Relaxed point defects in In4Ga2O9 (Cmcm)

Each is one defect in a periodic cell, named by the atoms that it adds and removes. Nearby atoms may have rearranged, and its site needn't be the most stable one. Unless it was free, the lattice is the bulk crystal's, which may come from another functional.

One O vacancy (Ga12In24O53, charge +2), relaxed in r2SCAN:
89
Lattice="-10.1207 0 0 -5.0604 -8.767 0 0 0 12.2764" pbc="T T T"
In -10.121 -0.151 0.027
In -10.121 -5.852 0.056
In -5.061 -2.944 0.082
O -11.827 -6.828 1.042
O -8.416 -6.825 1.04
O -10.125 -3.887 0.992
O -6.786 -3.95 1.038
O -3.337 -3.946 1.04
O -8.409 -1.018 1.049
O -5.063 -0.966 0.977
O -1.712 -1.02 1.05
O -10.124 -0.04 2.803
O -13.452 -5.82 2.945
Ga -11.822 -6.823 3.048
Ga -8.431 -6.82 3.049
O -10.126 -6.002 3.012
O -6.804 -5.817 2.951
O -5.068 -3.082 2.954
Ga -8.435 -0.963 3.047
Ga -1.694 -0.962 3.047
O -11.942 -8.688 3.063
O -8.309 -8.686 3.057
In -10.131 -3.893 3.068
Ga -6.747 -3.908 3.055
Ga -3.389 -3.91 3.057
O -8.301 -2.845 3.087
O -1.838 -2.843 3.099
In -5.065 -0.976 3.058
In -5.067 -6.825 3.297
O -11.839 -6.777 5.049
O -8.409 -6.778 5.049
O -8.5 -0.919 5.037
O -1.625 -0.916 5.037
O -6.723 -3.915 5.056
O -3.405 -3.918 5.056
O -5.06 -0.99 5.135
O -10.122 -3.904 5.151
O -5.061 -6.823 5.306
In -11.84 -8.75 6.077
In -8.402 -8.749 6.081
In -10.122 -5.843 6.149
In -8.396 -2.901 6.089
In -1.725 -2.9 6.083
In -13.457 -5.822 6.202
In -6.786 -5.822 6.198
In -5.062 -2.909 6.18
In -5.06 -8.766 6.262
O -10.12 -7.811 7.105
O -10.121 -1.968 7.107
O -13.449 -7.788 7.241
O -6.788 -7.785 7.24
O -5.061 -4.853 7.182
O -11.818 -4.844 7.194
O -8.423 -4.847 7.194
O -6.763 -1.899 7.193
O -3.354 -1.903 7.192
O -10.118 -5.715 9.118
O -5.055 -8.62 9.212
Ga -13.501 -7.786 9.209
In -10.115 -7.804 9.2
Ga -6.73 -7.786 9.211
Ga -11.779 -4.86 9.174
Ga -8.456 -4.859 9.173
O -8.29 -2.992 9.207
O -1.817 -2.992 9.215
O -5.054 -2.773 9.195
In -10.113 -1.968 9.185
Ga -6.745 -1.94 9.215
Ga -3.363 -1.941 9.213
O -13.354 -5.919 9.325
O -6.881 -5.918 9.331
In -5.057 -4.862 9.271
O -6.899 -0.06 9.363
O -3.211 -0.062 9.354
O -11.713 -4.852 11.174
O -8.531 -4.847 11.173
O -6.727 -1.998 11.232
O -3.392 -1.994 11.231
O -10.119 -7.772 11.297
O -10.118 -1.985 11.264
O -13.615 -7.763 11.37
O -6.628 -7.769 11.367
O -5.06 -4.985 11.41
In -6.919 -5.792 12.14
In -13.324 -5.79 12.151
In -1.71 -2.939 12.249
In -6.769 -0.023 12.246
In -8.413 -2.939 12.257
In -3.354 -0.023 12.253

One O vacancy (Ga12In24O53, charge +1, atomic moments summing to 0.6 μB), loosely relaxed in r2SCAN:
89
Lattice="-10.1207 0 0 -5.0604 -8.767 0 0 0 12.2764" pbc="T T T"
In -10.122 -5.853 0.062
In -5.061 -2.945 0.079
In -10.122 -0.091 0.073
O -10.125 -3.888 0.985
O -5.064 -0.97 0.985
O -11.833 -6.828 1.059
O -8.411 -6.825 1.058
O -6.775 -3.942 1.051
O -3.348 -3.94 1.052
O -8.401 -1.006 1.057
O -1.72 -1.009 1.056
O -10.125 -0.13 2.897
In -5.065 -6.812 3.03
O -10.125 -5.995 3.007
O -5.065 -3.075 2.975
O -11.937 -8.689 3.081
O -8.314 -8.69 3.072
Ga -11.81 -6.822 3.076
Ga -8.442 -6.822 3.075
O -13.385 -5.779 3.069
O -6.867 -5.779 3.071
In -10.127 -3.895 3.075
Ga -6.75 -3.896 3.076
Ga -3.382 -3.896 3.082
O -8.308 -2.85 3.079
O -1.825 -2.849 3.087
Ga -8.428 -0.974 3.059
In -5.065 -0.976 3.073
Ga -1.701 -0.975 3.06
O -11.796 -6.799 5.071
O -8.449 -6.8 5.071
O -5.061 -6.832 5.128
O -6.728 -3.876 5.072
O -3.4 -3.876 5.074
O -8.465 -0.948 5.055
O -1.661 -0.946 5.056
O -10.121 -3.904 5.163
O -5.06 -0.987 5.157
In -11.84 -8.752 6.101
In -8.403 -8.751 6.107
In -13.474 -5.837 6.108
In -6.768 -5.836 6.105
In -8.402 -2.902 6.113
In -1.719 -2.903 6.109
In -5.06 -8.743 6.181
In -10.121 -5.838 6.188
In -5.062 -2.909 6.207
O -10.121 -7.811 7.128
O -5.06 -4.884 7.135
O -10.12 -1.94 7.115
O -13.476 -7.775 7.208
O -6.761 -7.772 7.21
O -11.838 -4.856 7.19
O -8.402 -4.859 7.19
O -6.764 -1.911 7.213
O -3.353 -1.915 7.212
O -10.118 -5.703 9.13
O -5.057 -8.615 9.198
Ga -13.503 -7.785 9.2
In -10.116 -7.797 9.212
Ga -6.731 -7.784 9.202
Ga -11.794 -4.864 9.174
Ga -8.441 -4.864 9.173
In -5.057 -4.878 9.231
O -8.301 -2.995 9.223
O -1.81 -2.994 9.231
O -5.056 -2.786 9.178
In -10.116 -1.951 9.201
Ga -6.746 -1.944 9.215
Ga -3.366 -1.943 9.213
O -13.358 -5.92 9.284
O -6.876 -5.918 9.291
O -6.895 -0.061 9.312
O -3.217 -0.062 9.303
O -11.752 -4.873 11.191
O -8.493 -4.867 11.189
O -6.725 -1.986 11.226
O -3.395 -1.982 11.225
O -13.582 -7.776 11.315
O -10.119 -7.78 11.304
O -6.662 -7.78 11.313
O -10.118 -1.952 11.288
O -5.06 -4.958 11.371
In -13.374 -5.816 12.199
In -6.872 -5.816 12.189
In -1.712 -2.937 12.244
In -8.41 -2.937 12.253
In -6.772 -0.021 12.252
In -3.351 -0.021 12.26

One Ga vacancy (Ga11In24O54, charge -3), relaxed in r2SCAN:
89
Lattice="-10.1207 0 0 -5.0604 -8.767 0 0 0 12.2764" pbc="T T T"
In -11.85 -8.749 0.035
In -8.418 -2.943 0.011
In -5.071 -2.896 0.002
In -10.127 -5.872 0.071
In -13.443 -5.834 0.094
O -11.8 -6.835 0.862
O -5.065 -6.853 0.963
O -8.36 -6.836 1.021
O -10.155 -3.883 0.958
O -3.399 -3.811 1.02
O -8.468 -1.026 1.026
O -1.686 -0.978 1.039
O -5.041 -0.949 0.955
O -6.746 -3.9 1.051
O -3.308 -5.634 3.024
O -8.287 -8.677 3.067
Ga -8.362 -6.78 3.063
In -4.898 -6.833 3.076
O -9.979 -6.013 3.063
O -6.764 -5.781 3.074
In -10.221 -4.034 3.069
Ga -6.75 -3.897 3.07
Ga -3.448 -3.85 3.072
O -5.112 -2.964 3.066
O -8.377 -2.943 3.065
O -1.844 -2.838 3.075
Ga -8.44 -1.058 3.075
Ga -1.689 -0.975 3.069
In -5.137 -0.819 3.062
O -10.12 -0.176 3.065
O -6.97 -0.038 3.121
O -8.365 -6.835 5.111
O -6.749 -3.895 5.089
O -3.405 -3.835 5.115
O -8.496 -1.038 5.121
O -1.686 -0.974 5.098
O -5.054 -6.849 5.185
O -10.152 -3.884 5.18
O -5.029 -0.956 5.173
O -11.816 -6.805 5.274
In -11.856 -8.745 6.04
In -10.13 -5.869 6.068
In -13.447 -5.836 6.103
In -6.754 -5.847 6.133
In -8.421 -2.944 6.141
In -5.072 -2.895 6.138
In -8.394 -8.759 6.154
In -1.73 -2.921 6.157
In -10.119 -0.012 6.168
O -10.076 -7.808 7.141
O -5.056 -4.864 7.128
O -10.135 -1.965 7.146
O -13.523 -7.835 7.233
O -6.733 -7.789 7.224
O -8.43 -4.882 7.201
O -11.818 -4.815 7.239
O -6.754 -1.939 7.196
O -3.38 -1.932 7.223
O -5.068 -8.642 9.201
Ga -13.496 -7.814 9.208
In -10.113 -7.78 9.199
Ga -6.735 -7.795 9.207
O -13.354 -5.936 9.196
O -6.862 -5.913 9.213
O -10.121 -5.678 9.208
Ga -11.813 -4.853 9.213
Ga -8.433 -4.877 9.208
In -5.034 -4.879 9.214
O -8.294 -3.003 9.201
O -1.825 -2.971 9.217
O -5.062 -2.778 9.202
In -10.121 -1.961 9.21
Ga -6.742 -1.941 9.2
Ga -3.378 -1.929 9.205
O -6.861 -0.077 9.221
O -3.23 -0.065 9.202
O -13.534 -7.822 11.181
O -6.727 -7.796 11.189
O -8.43 -4.877 11.215
O -11.823 -4.827 11.186
O -6.754 -1.952 11.21
O -3.384 -1.927 11.187
O -10.062 -7.804 11.258
O -5.045 -4.867 11.296
O -10.123 -1.96 11.275
In -1.728 -2.919 12.246
In -8.391 -8.76 12.255
In -6.751 -5.849 12.272
In -10.113 -0.01 12.262

One Ga vacancy (Ga11In24O54, charge -2, atomic moments summing to 0.9 μB), loosely relaxed in r2SCAN:
89
Lattice="-10.1207 0 0 -5.0604 -8.767 0 0 0 12.2764" pbc="T T T"
In -10.117 -5.86 0.036
In -8.416 -2.942 0.015
In -5.071 -2.901 0.007
In -13.456 -5.833 0.054
O -11.8 -6.838 0.865
O -8.375 -6.825 1.027
O -5.053 -6.843 0.966
O -10.153 -3.894 0.96
O -3.398 -3.834 1.028
O -8.451 -1.016 1.032
O -1.686 -0.979 1.044
O -5.054 -0.948 0.957
O -6.747 -3.902 1.053
O -3.265 -5.649 3.031
O -12.036 -8.761 3.121
O -8.291 -8.678 3.064
Ga -8.367 -6.785 3.067
In -4.9 -6.829 3.076
O -10.012 -6.037 3.065
O -6.77 -5.784 3.077
In -10.218 -4.035 3.068
Ga -6.752 -3.897 3.07
Ga -3.443 -3.847 3.071
O -5.109 -2.968 3.066
O -8.378 -2.936 3.062
O -1.841 -2.839 3.08
Ga -8.443 -1.053 3.073
Ga -1.689 -0.974 3.068
In -5.138 -0.822 3.061
O -10.119 -0.17 3.062
O -8.383 -6.825 5.107
O -6.751 -3.894 5.086
O -3.407 -3.857 5.108
O -8.478 -1.028 5.114
O -1.687 -0.97 5.092
O -5.041 -6.839 5.182
O -10.148 -3.897 5.177
O -5.042 -0.952 5.17
O -11.819 -6.802 5.291
In -11.852 -8.762 6.077
In -8.396 -8.759 6.146
In -10.117 -5.856 6.107
In -13.465 -5.831 6.144
In -6.756 -5.845 6.127
In -8.419 -2.942 6.14
In -5.073 -2.898 6.131
In -1.728 -2.919 6.14
In -10.12 -0.01 6.157
O -10.089 -7.803 7.138
O -5.065 -4.86 7.131
O -10.134 -1.962 7.138
O -13.511 -7.828 7.229
O -6.733 -7.788 7.214
O -8.426 -4.879 7.204
O -11.815 -4.825 7.232
O -6.752 -1.942 7.199
O -3.377 -1.937 7.212
O -5.062 -8.635 9.197
Ga -13.492 -7.808 9.209
In -10.111 -7.784 9.2
Ga -6.734 -7.794 9.206
O -13.36 -5.931 9.19
O -6.866 -5.917 9.214
O -10.12 -5.682 9.208
Ga -11.812 -4.858 9.215
Ga -8.43 -4.875 9.209
In -5.046 -4.874 9.214
O -8.297 -3.001 9.197
O -1.822 -2.979 9.217
O -5.057 -2.774 9.201
In -10.119 -1.958 9.208
Ga -6.742 -1.946 9.199
Ga -3.375 -1.933 9.204
O -6.861 -0.078 9.23
O -3.23 -0.067 9.199
O -13.526 -7.814 11.186
O -6.728 -7.798 11.197
O -8.428 -4.873 11.212
O -11.821 -4.839 11.19
O -6.753 -1.959 11.207
O -3.382 -1.931 11.195
O -10.072 -7.8 11.263
O -5.05 -4.865 11.293
O -10.121 -1.956 11.28
In -11.848 -8.766 12.273
In -8.393 -8.762 12.267
In -6.752 -5.848 12.275
In -1.726 -2.919 12.253
In -10.113 -0.01 12.274

One In vacancy (Ga12In23O54, charge -3), relaxed in r2SCAN:
89
Lattice="-10.1207 0 0 -5.0604 -8.767 0 0 0 12.2764" pbc="T T T"
In -5.061 -8.731 0.127
In -6.738 -5.865 0.119
In -3.384 -5.864 0.153
O -5.07 -6.819 0.938
O -11.767 -6.852 1.035
O -8.469 -6.841 1.036
O -10.124 -3.893 0.97
O -6.743 -3.856 1.037
O -3.383 -3.843 1.034
O -8.391 -0.994 1.034
O -5.065 -0.97 0.961
O -1.731 -0.997 1.034
O -13.267 -5.709 3.035
O -11.934 -8.695 3.078
O -8.318 -8.697 3.063
Ga -11.843 -6.804 3.066
Ga -8.408 -6.805 3.066
O -10.125 -6 3.07
O -6.989 -5.706 3.089
In -10.125 -3.894 3.067
Ga -6.745 -3.928 3.068
Ga -3.384 -3.929 3.072
O -5.064 -3.058 3.063
O -8.301 -2.844 3.066
O -1.829 -2.844 3.072
Ga -8.464 -0.955 3.066
In -5.067 -0.971 3.068
Ga -1.665 -0.955 3.067
O -10.125 -0.274 3.067
O -11.781 -6.837 5.099
O -8.476 -6.849 5.101
O -3.385 -3.857 5.1
O -6.739 -3.844 5.102
O -8.396 -0.996 5.1
O -1.733 -0.994 5.1
O -5.055 -6.816 5.201
O -10.122 -3.893 5.164
O -5.061 -0.973 5.175
In -5.062 -8.73 6.008
In -6.737 -5.863 5.992
In -3.387 -5.864 6.024
In -10.123 -5.842 6.142
In -1.719 -2.923 6.144
In -11.843 -8.763 6.152
In -8.402 -8.764 6.163
In -8.404 -2.922 6.15
In -5.061 -2.921 6.164
O -10.125 -7.793 7.141
O -5.063 -4.843 7.136
O -10.123 -1.924 7.116
O -13.467 -7.809 7.214
O -6.769 -7.803 7.208
O -11.82 -4.874 7.194
O -8.416 -4.88 7.188
O -6.746 -1.943 7.226
O -3.373 -1.95 7.225
O -5.056 -8.597 9.206
Ga -13.485 -7.79 9.21
In -10.116 -7.79 9.205
Ga -6.748 -7.79 9.203
O -13.357 -5.922 9.2
O -6.873 -5.921 9.209
O -10.116 -5.684 9.207
Ga -11.814 -4.874 9.21
Ga -8.417 -4.875 9.202
In -5.054 -4.884 9.21
O -8.312 -2.998 9.203
O -1.8 -2.996 9.211
O -5.056 -2.776 9.201
Ga -6.74 -1.952 9.206
Ga -3.372 -1.951 9.207
In -10.116 -1.916 9.205
O -6.862 -0.079 9.218
O -3.25 -0.079 9.199
O -13.473 -7.801 11.204
O -6.772 -7.808 11.198
O -11.823 -4.88 11.223
O -8.418 -4.877 11.218
O -6.744 -1.952 11.187
O -3.377 -1.945 11.185
O -10.116 -7.793 11.269
O -5.055 -4.844 11.282
O -10.118 -1.924 11.295
In -11.841 -8.765 12.244
In -8.402 -8.763 12.256
In -10.121 -5.843 12.267
In -8.403 -2.924 12.265
In -5.061 -2.922 12.259
In -1.719 -2.923 12.259

One In vacancy (Ga12In23O54, charge -2, atomic moments summing to 0.9 μB), loosely relaxed in r2SCAN:
89
Lattice="-10.1207 0 0 -5.0604 -8.767 0 0 0 12.2764" pbc="T T T"
In -8.401 -8.763 0.005
In -5.061 -2.923 0.004
In -5.062 -8.75 0.102
In -13.487 -5.855 0.125
In -6.757 -5.856 0.094
O -5.07 -6.822 0.947
O -11.776 -6.838 1.041
O -8.46 -6.827 1.044
O -10.125 -3.894 0.968
O -6.75 -3.873 1.043
O -3.375 -3.859 1.041
O -8.409 -0.993 1.041
O -5.066 -0.971 0.965
O -1.712 -0.996 1.042
O -13.327 -5.744 3.04
O -11.933 -8.696 3.079
O -8.319 -8.698 3.062
Ga -11.848 -6.807 3.067
Ga -8.403 -6.809 3.067
O -10.124 -5.998 3.069
O -6.925 -5.743 3.082
In -10.125 -3.894 3.066
Ga -6.74 -3.931 3.068
Ga -3.389 -3.932 3.07
O -5.064 -3.059 3.062
O -8.304 -2.847 3.064
O -1.827 -2.845 3.075
Ga -8.463 -0.951 3.066
In -5.067 -0.972 3.068
Ga -1.666 -0.95 3.068
O -10.125 -0.204 3.069
O -11.787 -6.824 5.091
O -8.466 -6.834 5.093
O -6.748 -3.862 5.095
O -3.379 -3.871 5.094
O -8.413 -0.995 5.092
O -1.715 -0.991 5.093
O -5.058 -6.812 5.188
O -10.121 -3.893 5.165
O -5.06 -0.974 5.172
In -5.061 -8.746 6.029
In -13.487 -5.854 6.046
In -6.756 -5.854 6.024
In -11.843 -8.762 6.126
In -8.401 -8.763 6.14
In -10.123 -5.842 6.135
In -8.404 -2.922 6.142
In -5.061 -2.923 6.143
In -1.719 -2.923 6.134
O -10.124 -7.795 7.135
O -5.063 -4.864 7.127
O -10.123 -1.93 7.118
O -13.484 -7.8 7.198
O -6.752 -7.794 7.196
O -11.815 -4.871 7.197
O -8.42 -4.877 7.192
O -6.744 -1.94 7.217
O -3.374 -1.947 7.217
O -5.056 -8.604 9.206
Ga -13.495 -7.786 9.206
In -10.116 -7.788 9.205
Ga -6.737 -7.786 9.203
O -13.358 -5.921 9.197
O -6.871 -5.92 9.211
O -10.116 -5.684 9.207
Ga -11.813 -4.873 9.209
Ga -8.419 -4.873 9.203
In -5.054 -4.886 9.211
O -8.308 -2.997 9.202
O -1.803 -2.996 9.215
O -5.056 -2.78 9.201
In -10.117 -1.924 9.204
Ga -6.742 -1.949 9.206
Ga -3.37 -1.948 9.208
O -6.874 -0.072 9.22
O -3.237 -0.072 9.197
O -13.49 -7.792 11.216
O -6.756 -7.8 11.212
O -11.822 -4.879 11.22
O -8.422 -4.874 11.216
O -6.743 -1.951 11.196
O -3.379 -1.941 11.195
O -10.115 -7.796 11.274
O -5.055 -4.864 11.293
O -10.118 -1.931 11.292
In -11.842 -8.764 12.266
In -10.12 -5.844 12.274
In -8.403 -2.925 12.275
In -1.72 -2.923 12.265

One interstitial O atom (Ga12In24O55, charge -2), loosely relaxed in r2SCAN:
91
Lattice="-10.1207 0 0 -5.0604 -8.767 0 0 0 12.2764" pbc="T T T"
In -11.822 -2.966 0.013
In -10.098 -0.023 0.037
In -10.116 -5.879 0.222
O -10.011 -3.831 0.923
O -11.893 -6.953 0.988
O -8.3 -6.89 0.987
O -5.053 -6.825 0.966
O -6.735 -3.9 1.032
O -3.459 -3.871 0.974
O -8.39 -1.006 1.035
O -5.042 -0.965 0.953
O -1.687 -0.992 1.023
O -11.884 -4.906 2.465
O -9.968 -6.168 2.87
Ga -11.852 -6.679 3.026
Ga -3.269 -3.997 3.032
In -10.19 -3.946 3.036
Ga -6.715 -3.868 3.04
O -5.01 -3.083 3.044
Ga -8.39 -0.983 3.047
In -5.05 -0.969 3.04
O -10.096 -0.198 2.986
O -11.926 -8.658 3.103
O -8.278 -8.696 3.104
Ga -8.364 -6.854 3.115
In -5.211 -6.916 3.088
O -6.897 -5.734 3.075
O -8.312 -2.866 3.098
Ga -1.671 -0.926 3.089
O -1.858 -2.668 3.261
O -3.549 -5.952 3.495
O -11.702 -6.788 5.054
O -8.431 -6.805 5.124
O -10.082 -3.92 5.138
O -6.718 -3.886 5.07
O -3.375 -3.851 5.087
O -8.441 -0.952 5.075
O -5.04 -0.97 5.141
O -5.226 -6.924 5.235
O -1.646 -0.871 5.165
In -13.492 -5.859 5.898
In -1.703 -2.899 6.031
In -11.82 -8.736 6.057
In -8.404 -8.748 6.148
In -8.386 -2.907 6.058
In -5.038 -2.915 6.136
In -10.117 -5.821 6.2
In -6.792 -5.831 6.175
In -5.062 -8.757 6.285
O -10.125 -7.801 7.136
O -5.028 -4.882 7.085
O -10.098 -1.995 7.114
O -13.434 -7.746 7.158
O -11.834 -4.855 7.165
O -8.411 -4.828 7.216
O -6.74 -1.933 7.174
O -3.35 -1.935 7.202
O -6.817 -7.771 7.278
O -5.029 -8.629 9.043
O -10.101 -5.676 9.133
Ga -13.47 -7.789 9.175
In -10.112 -7.766 9.219
Ga -6.736 -7.794 9.209
O -13.325 -5.923 9.234
O -6.845 -5.903 9.213
Ga -11.785 -4.865 9.163
Ga -8.409 -4.863 9.23
In -5.016 -4.883 9.16
O -8.275 -2.987 9.24
O -1.799 -3.003 9.22
O -5.042 -2.784 9.154
In -10.104 -1.961 9.193
Ga -6.719 -1.945 9.151
Ga -3.355 -1.946 9.187
O -6.854 -0.075 9.209
O -3.256 -0.073 9.259
O -13.527 -7.827 11.158
O -6.669 -7.831 11.154
O -11.755 -4.895 11.231
O -8.429 -4.903 11.198
O -5.05 -4.885 11.241
O -6.707 -1.956 11.175
O -3.357 -1.961 11.179
O -10.103 -7.759 11.296
O -10.111 -1.929 11.261
In -6.746 -5.858 12.211
In -13.447 -5.848 12.241
In -8.372 -2.935 12.204
In -6.769 -0.025 12.215
In -3.312 -0.019 12.199
In -5.06 -2.921 12.261

One interstitial O atom (Ga12In24O55, charge -1, atomic moments summing to 0.9 μB), loosely relaxed in r2SCAN:
91
Lattice="-10.1207 0 0 -5.0604 -8.767 0 0 0 12.2764" pbc="T T T"
In -10.098 -0.019 0.002
In -10.115 -5.884 0.136
O -5.052 -6.823 0.947
O -11.861 -6.933 1.015
O -8.327 -6.867 0.992
O -10.101 -3.88 0.968
O -6.741 -3.898 1.04
O -3.443 -3.866 1.014
O -8.403 -1.001 1.043
O -5.044 -0.968 0.957
O -1.675 -0.972 1.011
O -12.015 -4.991 2.649
O -9.977 -6.121 2.914
In -5.197 -6.9 3.038
Ga -6.745 -3.868 3.04
In -5.036 -0.967 3.048
O -10.09 -0.183 3.003
O -11.919 -8.698 3.093
O -8.273 -8.693 3.06
Ga -11.774 -6.796 3.061
Ga -8.362 -6.849 3.083
O -6.889 -5.735 3.064
In -10.202 -3.959 3.067
Ga -3.329 -3.884 3.07
O -5.045 -3.065 3.059
O -8.341 -2.876 3.063
Ga -8.405 -0.997 3.054
Ga -1.659 -0.919 3.065
O -1.829 -2.684 3.185
O -3.506 -5.924 3.459
O -11.71 -6.815 5.057
O -8.415 -6.815 5.106
O -10.095 -3.92 5.15
O -6.73 -3.88 5.064
O -3.368 -3.843 5.076
O -8.427 -0.967 5.067
O -5.026 -0.967 5.14
O -1.648 -0.886 5.135
O -5.139 -6.878 5.17
In -13.455 -5.841 5.978
In -11.812 -8.754 6.083
In -6.772 -5.827 6.138
In -8.388 -2.915 6.094
In -5.041 -2.91 6.134
In -1.697 -2.895 6.064
In -15.163 -8.755 6.224
In -8.387 -8.749 6.159
In -10.101 -5.833 6.185
O -10.112 -7.799 7.128
O -5.026 -4.876 7.083
O -10.097 -1.976 7.111
O -13.442 -7.755 7.159
O -6.755 -7.756 7.242
O -11.824 -4.863 7.167
O -8.405 -4.846 7.207
O -6.731 -1.933 7.175
O -3.347 -1.942 7.193
O -5.025 -8.634 9.087
O -10.106 -5.681 9.147
Ga -13.471 -7.79 9.179
In -10.105 -7.775 9.211
Ga -6.722 -7.788 9.197
O -13.339 -5.922 9.217
O -6.855 -5.898 9.23
Ga -11.791 -4.871 9.173
Ga -8.419 -4.86 9.219
In -5.027 -4.874 9.168
O -8.275 -2.989 9.201
O -1.798 -3.004 9.211
O -5.044 -2.777 9.161
In -10.102 -1.965 9.197
Ga -6.723 -1.943 9.172
Ga -3.355 -1.945 9.185
O -6.854 -0.073 9.202
O -3.237 -0.07 9.199
O -13.511 -7.817 11.171
O -6.688 -7.822 11.156
O -11.772 -4.894 11.225
O -8.453 -4.883 11.21
O -6.73 -1.964 11.186
O -3.362 -1.952 11.175
O -10.104 -7.776 11.286
O -5.046 -4.873 11.254
O -10.107 -1.956 11.274
In -6.755 -5.852 12.198
In -6.771 -0.028 12.224
In -3.317 -0.014 12.22
In -13.447 -5.848 12.252
In -8.4 -2.943 12.265
In -5.062 -2.921 12.257
In -1.72 -2.946 12.266

One interstitial Ga atom (Ga13In24O54, charge +3), loosely relaxed in r2SCAN:
91
Lattice="-10.1207 0 0 -5.0604 -8.767 0 0 0 12.2764" pbc="T T T"
In -8.404 -8.762 0.028
In -11.805 -8.747 0.008
In -13.458 -5.829 0.01
In -6.776 -5.833 0.017
In -5.054 -2.918 0.035
In -10.119 -5.878 0.057
O -8.547 -1.004 0.741
O -5.055 -6.917 0.916
O -1.502 -1.04 0.897
O -6.809 -3.852 1.02
O -3.343 -3.874 1.045
O -5.055 -0.951 1.011
O -11.812 -6.825 1.084
O -8.427 -6.827 1.08
O -10.121 -3.566 1.081
Ga -10.015 -1.721 1.551
O -11.996 -8.722 3.001
O -8.26 -8.721 3
In -5.066 -6.877 2.972
O -10.126 -6.04 3.002
O -6.858 -5.76 3.034
Ga -6.785 -3.867 2.998
Ga -3.389 -3.886 3.036
O -5.081 -3.062 3.024
O -8.402 -2.744 3.023
O -10.088 -0.453 3.026
Ga -11.843 -6.834 3.091
Ga -8.407 -6.83 3.083
O -13.397 -5.774 3.056
O -1.799 -2.817 3.109
In -5.066 -0.965 3.088
In -10.152 -4.009 3.194
Ga -1.779 -1 3.436
Ga -8.324 -0.974 3.549
O -5.07 -6.944 5.048
O -6.816 -3.86 5.002
O -3.37 -3.884 5.038
O -11.807 -6.855 5.072
O -8.439 -6.845 5.061
O -10.119 -3.905 5.227
O -5.077 -0.947 5.169
O -8.423 -0.95 5.345
O -1.686 -0.949 5.263
In -13.486 -5.845 6.038
In -6.769 -5.84 6.023
In -5.07 -2.939 6.085
In -10.126 -5.851 6.191
In -8.393 -2.974 6.236
In -1.747 -2.964 6.205
In -8.434 -8.757 6.252
In -11.801 -8.749 6.318
In -5.076 -8.723 6.31
O -5.081 -4.909 7.039
O -10.131 -1.969 7.135
O -10.105 -7.76 7.161
O -13.519 -7.724 7.222
O -6.747 -7.735 7.218
O -11.84 -4.895 7.185
O -8.401 -4.899 7.199
O -6.724 -2 7.212
O -3.397 -1.974 7.192
O -10.122 -5.69 9.145
O -6.859 -0.068 9.09
O -3.249 -0.078 9.136
Ga -6.784 -7.755 9.17
Ga -13.453 -7.743 9.169
O -13.371 -5.876 9.227
O -6.864 -5.892 9.243
Ga -11.808 -4.886 9.167
Ga -8.429 -4.901 9.169
In -5.06 -4.873 9.171
O -5.047 -2.812 9.188
In -10.13 -1.982 9.153
Ga -6.697 -1.944 9.173
Ga -3.402 -1.948 9.177
O -5.057 -8.588 9.315
In -10.11 -7.782 9.26
O -8.265 -3.019 9.313
O -1.852 -3.018 9.262
O -13.363 -7.719 11.145
O -6.86 -7.743 11.171
O -11.739 -4.921 11.243
O -8.495 -4.944 11.231
O -10.139 -2.001 11.184
O -6.633 -1.871 11.162
O -3.434 -1.881 11.194
O -10.108 -7.787 11.321
O -5.063 -4.873 11.31
In -5.048 -8.631 11.765
In -8.295 -2.957 11.896
In -1.804 -2.958 12.016

One interstitial In atom (Ga12In25O54, charge +3), loosely relaxed in r2SCAN:
91
Lattice="-10.1207 0 0 -5.0604 -8.767 0 0 0 12.2764" pbc="T T T"
In -11.808 -8.722 0.01
In -8.424 -8.728 0.01
In -13.466 -5.819 0.026
In -6.774 -5.82 0.028
In -10.12 -5.84 0.073
In -5.059 -2.891 0.056
O -8.502 -0.976 0.703
O -1.613 -0.983 0.729
O -5.06 -6.888 0.928
O -6.815 -3.826 1.031
O -3.317 -3.833 1.038
O -5.06 -0.926 1.023
O -11.829 -6.813 1.095
O -8.415 -6.816 1.091
O -10.134 -3.91 1.1
In -10.105 -1.882 1.576
O -12.012 -8.728 3.02
O -8.244 -8.727 3.022
In -5.064 -6.829 2.995
O -6.867 -5.731 3.047
Ga -6.786 -3.839 3.005
Ga -3.348 -3.839 3.013
O -5.067 -3.05 3.013
O -8.456 -2.729 3.036
O -1.685 -2.738 3.042
Ga -11.866 -6.848 3.091
Ga -8.383 -6.847 3.089
O -10.124 -6.157 3.075
O -13.385 -5.731 3.059
In -5.068 -0.945 3.092
O -10.121 -0.301 3.083
In -10.133 -4.133 3.235
Ga -1.756 -0.941 3.533
Ga -8.371 -0.938 3.557
O -6.816 -3.816 4.994
O -3.316 -3.819 5
O -5.064 -6.9 5.075
O -11.83 -6.839 5.091
O -8.412 -6.833 5.088
O -10.121 -3.902 5.246
O -5.066 -0.915 5.174
O -1.679 -0.937 5.336
O -8.442 -0.936 5.356
In -6.756 -5.811 6.042
In -3.365 -5.813 6.039
In -5.062 -2.906 6.07
In -10.121 -5.845 6.211
In -8.39 -2.95 6.246
In -1.735 -2.948 6.245
In -11.806 -8.725 6.317
In -8.435 -8.727 6.293
In -5.064 -8.698 6.34
O -5.061 -4.86 7.021
O -13.519 -7.71 7.238
O -10.114 -7.741 7.174
O -6.729 -7.711 7.237
O -11.845 -4.873 7.196
O -8.392 -4.87 7.199
O -10.122 -1.963 7.165
O -6.724 -1.969 7.201
O -3.396 -1.961 7.198
O -10.117 -5.661 9.123
O -5.055 -2.807 9.137
O -3.258 -0.051 9.107
O -6.852 -0.047 9.089
Ga -13.456 -7.736 9.182
Ga -6.778 -7.739 9.181
O -13.383 -5.867 9.197
O -6.846 -5.87 9.202
Ga -11.816 -4.881 9.172
Ga -8.415 -4.883 9.172
In -5.055 -4.855 9.175
In -10.118 -1.98 9.19
Ga -6.687 -1.923 9.16
Ga -3.422 -1.926 9.161
In -10.113 -7.751 9.273
O -8.254 -2.995 9.328
O -1.856 -2.995 9.308
O -5.057 -8.614 9.352
O -13.377 -7.691 11.141
O -6.858 -7.695 11.145
O -3.512 -1.858 11.149
O -6.594 -1.849 11.142
O -11.775 -4.942 11.203
O -8.462 -4.945 11.201
O -10.122 -2.079 11.25
O -10.117 -7.746 11.33
O -5.06 -4.839 11.32
In -5.058 -8.614 11.784
In -8.236 -2.956 11.848
In -1.878 -2.961 11.881
